Relaxed structures: amorphous Mg50Al45Si5 oxide

A learned potential made each cell by melting and quenching, and set its density. DFT then relaxed only the atoms.

A cell of the glass (Al16Mg18O46Si2), relaxed in r2SCAN:
82
Lattice="9.8532 0 0 0 9.8532 0 0 0 9.8532" pbc="T T T"
O 7.398 0.815 0.036
O 2.242 1.05 0.131
Al 0.304 6.66 0.096
O 1.911 7.395 0.101
O 9.28 8.227 0.138
O 4.802 3.281 0.175
Al 7.606 8.885 0.239
Al 3.967 0.467 0.307
Al 1.532 2.73 0.27
Al 3.582 7.265 0.601
Al 7.844 4.77 0.942
Mg 0.868 9.459 0.86
Al 8.543 1.823 0.954
O 9.468 5.498 1.21
Mg 4.858 4.694 1.565
O 7.764 3.174 1.782
O 9.412 0.683 1.894
O 4.673 0.823 1.871
O 1.806 3.244 1.927
O 6.621 5.622 1.898
O 6.822 8.612 1.873
O 4.364 6.841 2.185
O 2.153 9.005 2.201
Mg 0.711 4.802 2.643
Mg 3.339 2.059 2.652
Al 6.188 7.123 2.729
Al 5.839 9.821 2.834
O 4.533 3.502 3.178
Mg 6.477 3.082 3.399
O 2.093 5.779 3.504
Mg 8.77 0.546 3.644
Al 3.466 6.836 3.677
Si 1.985 9.379 3.725
O 6.796 1.088 3.851
O 5.356 8.495 3.959
O 2.886 0.804 4.193
O 7.129 6.852 4.279
O 0.479 9.424 4.307
Mg 3.176 4.254 4.433
O 9.465 5.368 4.429
O 2.659 8.111 4.581
O 4.366 5.806 4.754
O 7.333 4.051 4.87
Si 7.912 5.561 4.962
Mg 1.131 6.594 5.15
Mg 9.75 3.297 5.344
O 8.925 1.479 5.381
Al 6.391 8.188 5.52
Mg 3.892 9.456 5.494
O 1.761 3.821 5.708
Al 7.166 0.981 5.883
O 7.957 9.094 5.856
Al 9.761 9.547 6.033
O 5.673 9.851 6.159
Al 4.247 5.971 6.459
O 7.773 5.966 6.532
O 0.351 7.874 6.465
O 5.336 7.327 6.755
O 2.507 6.006 6.856
O 9.519 3.756 7.185
O 3.106 9.027 7.223
O 7.196 2.11 7.311
Mg 7.552 4.121 7.285
O 0.58 0.571 7.423
Al 1.25 4.612 7.389
O 4.939 4.668 7.424
Mg 8.701 7.276 7.617
Mg 1.844 7.63 7.763
Mg 2.469 0.839 7.914
Mg 9.182 1.973 7.861
Mg 5.032 9.023 7.955
O 0.358 6.04 8.329
Mg 6.067 6.225 8.542
O 4.486 1.039 8.584
O 2.248 3.729 8.736
O 6.987 7.979 8.724
Al 3.984 4.263 8.859
Mg 6.05 2.091 8.968
O 7.288 4.778 9.147
O 9.709 2.491 9.693
O 4.256 5.841 9.663
O 4.369 8.652 9.85

A cell of the glass (Al16Mg18O46Si2), relaxed in r2SCAN:
82
Lattice="9.8532 0 0 0 9.8532 0 0 0 9.8532" pbc="T T T"
O 9.446 4.454 0.126
Al 2.661 0.91 0.329
Mg 1.614 4.082 0.313
O 4.404 1.117 0.402
O 6.428 2.969 0.401
O 6.92 6.019 0.609
O 1.649 2.248 0.749
O 6.793 8.942 0.724
O 4.076 7.816 0.887
O 9.356 7.128 1.02
O 3.123 5.183 1.098
Al 8.492 5.509 1.163
O 1.901 9.493 1.348
Mg 5.853 7.353 1.782
Mg 0.751 1.067 2.025
Al 6.772 3.065 2.154
Al 7.122 9.658 2.31
O 9.037 9.731 2.445
O 8.075 4.334 2.519
Mg 2.817 8.185 2.524
Al 3.995 4.861 2.636
Al 9.27 7.986 2.585
O 7.263 1.544 2.836
O 5.28 3.647 2.82
O 5.394 9.354 2.807
O 7.554 7.748 3.044
O 4.752 6.363 3.273
O 0.962 7.609 3.345
O 1.021 1.626 3.798
O 2.955 4.359 3.931
Mg 8.915 1.179 4.065
Al 8.571 4.47 4.24
O 3.281 8.777 4.328
Si 4.744 9.514 4.285
O 0.286 5.174 4.412
Mg 6.356 7.052 4.478
Mg 4.801 2.911 4.617
Mg 1.352 3.42 4.644
O 4.259 1.135 4.741
Mg 2.3 0.732 4.947
Al 0.742 6.797 4.879
O 8.947 2.929 4.97
Mg 3.706 5.838 5.117
O 7.401 5.379 5.155
O 5.861 8.863 5.248
O 9.259 7.644 5.681
O 6.491 2.857 5.901
O 8.254 0.493 6.063
O 4.381 4.17 6.119
O 5.387 6.33 6.072
O 2.083 6.614 6.091
Al 6.153 4.578 6.293
O 1.17 9.72 6.302
Al 8.06 2.255 6.353
O 2.213 2.5 6.362
Mg 8.147 6.435 6.743
Al 9.426 9.092 6.653
Mg 6.397 9.618 6.932
Al 3.336 3.475 7.32
Mg 2.613 8.737 7.341
O 9.677 5.558 7.515
Mg 1.022 1.494 7.566
Al 1.501 5.925 7.635
Al 5.349 7.19 7.552
O 9.147 2.602 7.713
O 7.01 7.745 7.724
O 7.204 4.72 7.8
O 4.505 8.685 7.774
Al 8.883 4.217 8.327
O 2.217 4.469 8.273
O 6.215 0.96 8.432
O 9.401 8.815 8.386
O 4.557 3.12 8.562
O 2.129 0.279 8.67
O 4.693 6.039 8.683
O 2.064 7.141 8.816
Si 5.44 2.011 9.334
Mg 5.94 4.733 9.34
Mg 7.967 7.929 9.444
Mg 5.104 9.218 9.632
Mg 0.971 8.571 9.664
Al 3.449 6.503 9.794

A cell of the glass (Al16Mg18O46Si2), relaxed in r2SCAN:
82
Lattice="9.8532 0 0 0 9.8532 0 0 0 9.8532" pbc="T T T"
O 3.118 1.001 0.007
O 7.795 3.958 0.449
O 0.523 4.847 0.399
Al 4.257 2.191 0.584
Al 4.859 7.704 0.736
Mg 2.458 9.1 0.671
Al 8.737 5.387 0.821
Mg 7.134 9.752 0.822
O 5.186 5.99 0.974
O 5.593 1.385 1.437
Si 0.019 1.53 1.447
O 3.66 3.558 1.561
Mg 1.873 4.257 1.649
O 1.018 0.281 1.776
Mg 6.986 2.774 1.756
O 8.344 1.24 1.853
O 3.999 8.571 2.018
O 0.529 2.792 2.319
O 8.858 6.079 2.402
Mg 4.756 4.88 2.59
O 6.909 8.989 2.655
Mg 5.188 0.03 2.882
O 6.388 4.041 3.185
O 1.512 7.82 3.186
O 1.224 5.013 3.436
Al 0.35 6.54 3.425
Al 1.145 9.498 3.421
Mg 3.471 7.612 3.645
Al 7.817 0.074 3.789
Al 0.23 3.607 3.868
Mg 7.669 5.715 3.855
O 3.78 5.79 3.93
O 9.519 9.827 4.246
O 6.929 1.508 4.293
O 2.249 0.279 4.624
Al 6.964 3.214 4.621
O 8.553 3.98 4.555
O 4.675 8.958 4.678
O 9.326 6.769 4.908
Mg 2.54 4.815 5.002
O 6.367 6.394 5.002
O 1.26 3.009 5.09
Al 6.033 8.021 5.464
O 7.392 9.153 5.466
Al 1.441 1.454 5.76
Mg 9.208 8.517 5.799
Al 3.646 9.842 5.917
O 6.256 3.255 6.212
Mg 6.804 1.05 6.345
Mg 5.433 5.296 6.332
O 3.779 4.215 6.439
O 2.965 1.53 6.617
Mg 9.548 5.733 6.589
O 1.638 5.795 6.723
O 3.09 8.666 7.042
O 5.106 0.468 7.076
O 0.427 0.751 7.099
Mg 4.593 2.54 7.147
O 5.603 7.66 7.111
O 9.027 7.575 7.503
Al 2.563 4.6 7.613
O 8.97 4.334 7.781
O 7.618 1.673 7.984
Mg 2.4 7.203 8.135
Al 4.69 8.829 8.087
O 6.123 5.311 8.219
Mg 2.059 1.377 8.35
O 1.699 3.269 8.259
Mg 7.195 3.616 8.271
Al 9.075 0.949 8.376
Mg 6.92 7.063 8.432
O 3.279 5.504 8.884
Al 0.181 3.718 8.975
O 4.956 3.146 9.081
Si 9.385 7.931 9.067
Al 4.849 4.946 9.392
O 1.077 7.977 9.424
O 3.677 8.074 9.363
O 8.747 9.409 9.385
O 6.047 8.56 9.553
O 0.095 1.927 9.673
O 8.393 6.859 9.778

A cell of the glass (Al16Mg18O44Si), relaxed in r2SCAN:
79
Lattice="9.6956 0 0 0 9.6956 0 0 0 9.6956" pbc="T T T"
O 6.711 6.012 0.098
Al 4.712 8.049 0.092
O 0.722 2.397 0.313
O 3.593 2.667 0.364
Al 0.76 7.723 0.393
O 8.901 7.016 0.623
Mg 7.672 4.499 0.818
O 0.358 9.433 0.801
Mg 3.15 5.593 0.878
Al 3.788 0.97 0.964
Al 7.246 7.422 1.121
Al 5.2 3.186 1.172
O 9.539 4.523 1.43
O 5.368 1.462 1.514
O 1.847 6.882 1.476
O 4.63 7.932 1.808
O 4.366 4.639 2.095
O 7.44 9.005 2.173
Mg 0.49 2.905 2.335
O 6.682 3.575 2.323
Al 9.15 9.425 2.421
O 3.005 0.525 2.513
Mg 6.875 1.264 2.611
Mg 0.276 6.107 2.575
O 6.872 6.424 2.632
Mg 2.862 8.15 2.582
O 8.942 1.469 2.964
Al 5.882 5.034 2.995
O 0.095 8.027 3.233
Mg 5.905 8.132 3.246
O 1.304 4.489 3.574
Al 3.842 1.083 4.011
O 5.571 0.515 4.142
Mg 3.277 4.808 4.148
O 3.327 7.081 4.161
O 3.667 2.747 4.512
O 5.427 5.013 4.715
Mg 8.814 7.881 4.96
Mg 8.527 1.986 5.089
O 9.07 5.434 5.111
O 6.553 7.82 5.063
Si 0.761 4.537 5.158
O 8.234 0.141 5.313
O 2.963 0.151 5.294
Al 2.633 8.065 5.425
Al 6.545 9.524 5.489
O 0.461 2.951 5.555
Mg 7.277 4.871 5.694
O 0.935 8.007 5.814
Mg 5.204 6.706 5.918
Mg 4.895 3.218 6.012
O 2.027 5.119 5.974
O 7.015 2.96 6.099
Mg 1.859 1.646 6.184
O 3.694 7.707 6.787
O 5.945 0.136 7.108
O 6.556 5.867 7.196
O 3.404 2.029 7.3
Mg 3.948 0.062 7.402
Al 0.47 8.547 7.368
O 4.316 4.478 7.545
O 8.451 8.225 7.648
O 0.919 0.527 7.703
Mg 2.677 6.131 7.676
Mg 7.429 2.879 8.051
Al 7.227 9.386 8.255
Mg 8.133 6.362 8.387
Al 3.295 3.326 8.452
O 1.263 7.424 8.462
O 8.735 4.353 8.561
Al 5.565 5.326 8.592
O 8.103 1.148 8.776
O 2.078 4.593 9.01
Al 0.125 0.989 9.224
O 4.203 6.458 9.165
O 6.065 3.648 9.345
O 3.734 9.464 9.373
Al 0.468 4.068 9.523
O 6.409 8.472 9.494

A cell of the glass (Al16Mg17O45Si2), relaxed in r2SCAN:
80
Lattice="9.7751 0 0 0 9.7751 0 0 0 9.7751" pbc="T T T"
O 3.628 1.12 0.12
O 6.824 2.372 0.073
Mg 2.03 2.484 0.077
O 8.961 0.518 0.21
Al 6.708 8.568 0.565
O 1.066 8.555 0.687
O 8.151 7.539 0.802
O 2.069 4.263 1.147
Mg 4.22 4.438 1.063
Mg 5.36 1.455 1.215
Mg 7.921 3.674 1.273
O 6.277 4.936 1.345
O 3.667 8.127 1.526
Mg 2.536 9.664 1.622
Si 9.401 0.96 1.721
O 1.197 1.45 1.721
Al 9.638 7.804 1.696
O 6.241 9.598 1.898
O 8.552 2.149 2.382
O 4.507 2.935 2.418
Al 1.762 5.164 2.645
O 0.576 6.528 2.639
O 9.227 9.342 2.73
Al 6.615 5.424 3.028
Mg 4.494 7.471 3.058
O 8.17 4.728 3.295
O 3.314 5.78 3.329
O 6.407 7.118 3.364
Mg 7.099 8.965 3.508
O 2.576 0.241 3.726
Mg 1.948 2.219 3.668
O 0.994 4.082 3.818
Si 4.72 3.203 4.037
Mg 8.993 3.121 4.148
O 5.603 4.609 4.324
Mg 9.479 5.804 4.4
Mg 0.601 9.55 4.4
O 5.667 1.989 4.546
O 3.291 3.206 4.819
O 4.001 7.82 4.941
O 0.388 1.677 4.985
Al 3.382 6.159 5.106
O 9.247 7.733 5.342
Al 3.202 9.341 5.257
O 6.937 9.533 5.437
O 1.688 6.122 5.624
Mg 1.436 4.091 5.856
Al 5.808 1.044 5.964
O 1.653 9.017 6.004
O 9.181 4.469 6.073
Mg 6.177 5.48 6.22
Al 0.926 7.482 6.438
Al 7.976 8.437 6.394
O 4.149 0.477 6.527
O 4.205 5.493 6.561
Mg 0.32 1.243 6.896
O 6.904 7.175 6.908
O 6.397 1.851 7.363
O 8.885 9.508 7.534
Al 8.665 4.074 7.734
O 6.888 4.532 7.841
Mg 5.559 8.203 7.818
O 1.862 4.073 7.851
O 8.916 2.364 7.97
Al 3.462 4.802 8.008
O 0.637 7.367 8.144
Al 3.31 0.354 8.291
O 1.557 0.678 8.362
O 3.704 8.457 8.364
Al 6.017 3.139 8.478
Al 7.745 1.124 8.645
O 4.434 3.659 8.923
Al 0.385 9.06 8.886
O 6.596 9.526 8.871
Mg 1.119 5.527 9.239
O 3.191 5.935 9.341
O 8.981 4.825 9.374
Mg 7.249 5.963 9.545
O 5.687 7.238 9.629
Al 3.91 7.445 9.765

A cell of the glass (Al16Mg18O46Si2), relaxed in r2SCAN:
82
Lattice="9.8532 0 0 0 9.8532 0 0 0 9.8532" pbc="T T T"
Mg 0.094 0.77 0.004
O 1.953 5.232 0.108
Mg 1.137 7.092 0.088
Al 7.373 3.161 0.192
O 3.487 7.696 0.157
Al 2.738 1.938 0.25
Al 3.679 4.761 0.283
O 7.604 4.865 0.44
O 9.018 6.975 0.371
O 3.707 0.513 0.596
Mg 0.493 3.969 0.822
O 1.394 8.922 0.967
Si 3.043 8.946 1.068
Mg 7.232 8.919 1.295
O 6.483 2.323 1.403
O 6.46 7.128 1.389
O 8.751 0.286 1.472
O 1.685 2.474 1.551
O 4.55 4.9 1.797
Al 8.177 6.175 1.874
O 9.576 4.984 2.394
Al 5.554 6.142 2.538
Mg 0.139 9.193 2.534
Mg 7.587 1.284 2.645
O 3.527 8.88 2.609
Mg 5.396 3.277 2.752
O 6.369 9.657 2.993
O 4.016 1.846 3.098
O 7.004 5.343 3.068
O 8.917 7.561 3.089
Al 2.246 1.971 3.169
Al 4.709 0.184 3.284
O 1.429 0.421 3.57
Mg 8.332 4.208 3.745
Mg 0.378 6.238 3.838
O 4.775 6.868 3.888
O 7.083 2.687 4.016
O 8.634 0.5 4.538
O 2.143 7.006 4.503
Mg 2.548 8.963 4.516
O 1.499 2.835 4.555
O 3.552 4.673 4.668
Mg 7.923 8.423 4.667
Si 3.61 6.277 4.809
O 4.271 9.748 4.967
Mg 0.496 1.242 5.114
Al 7.568 1.658 5.325
O 9.154 5.241 5.264
Al 2.439 3.801 5.702
O 9.407 7.793 6.078
O 6.374 8.144 6.146
O 8.601 2.716 6.329
Al 5.292 9.631 6.335
O 1.616 0.096 6.356
O 4.095 6.678 6.363
Al 8.146 4.431 6.507
O 6.435 4.848 6.516
O 6.747 0.777 6.568
O 1.683 5.103 6.63
Al 0.263 6.176 6.697
O 3.32 2.725 6.779
Al 5.854 6.502 6.775
Al 0.483 8.837 7.19
Al 2.78 1.124 7.358
O 4.285 0.279 7.686
Mg 4.972 3.67 7.822
O 8.974 5.316 7.805
Mg 2.832 6.18 7.884
O 1.194 7.376 7.938
Mg 7.431 8.789 7.859
Mg 8.159 1.719 7.978
O 9.154 9.782 8.113
O 6.791 6.905 8.279
O 6.511 2.646 8.58
O 4.495 5.491 8.713
O 1.755 1.344 8.793
Al 8.057 6.03 9.105
Mg 5.361 1.094 9.398
O 6.379 9.292 9.429
O 3.93 3.068 9.599
Mg 5.38 7.442 9.596
O 9.031 2.6 9.662
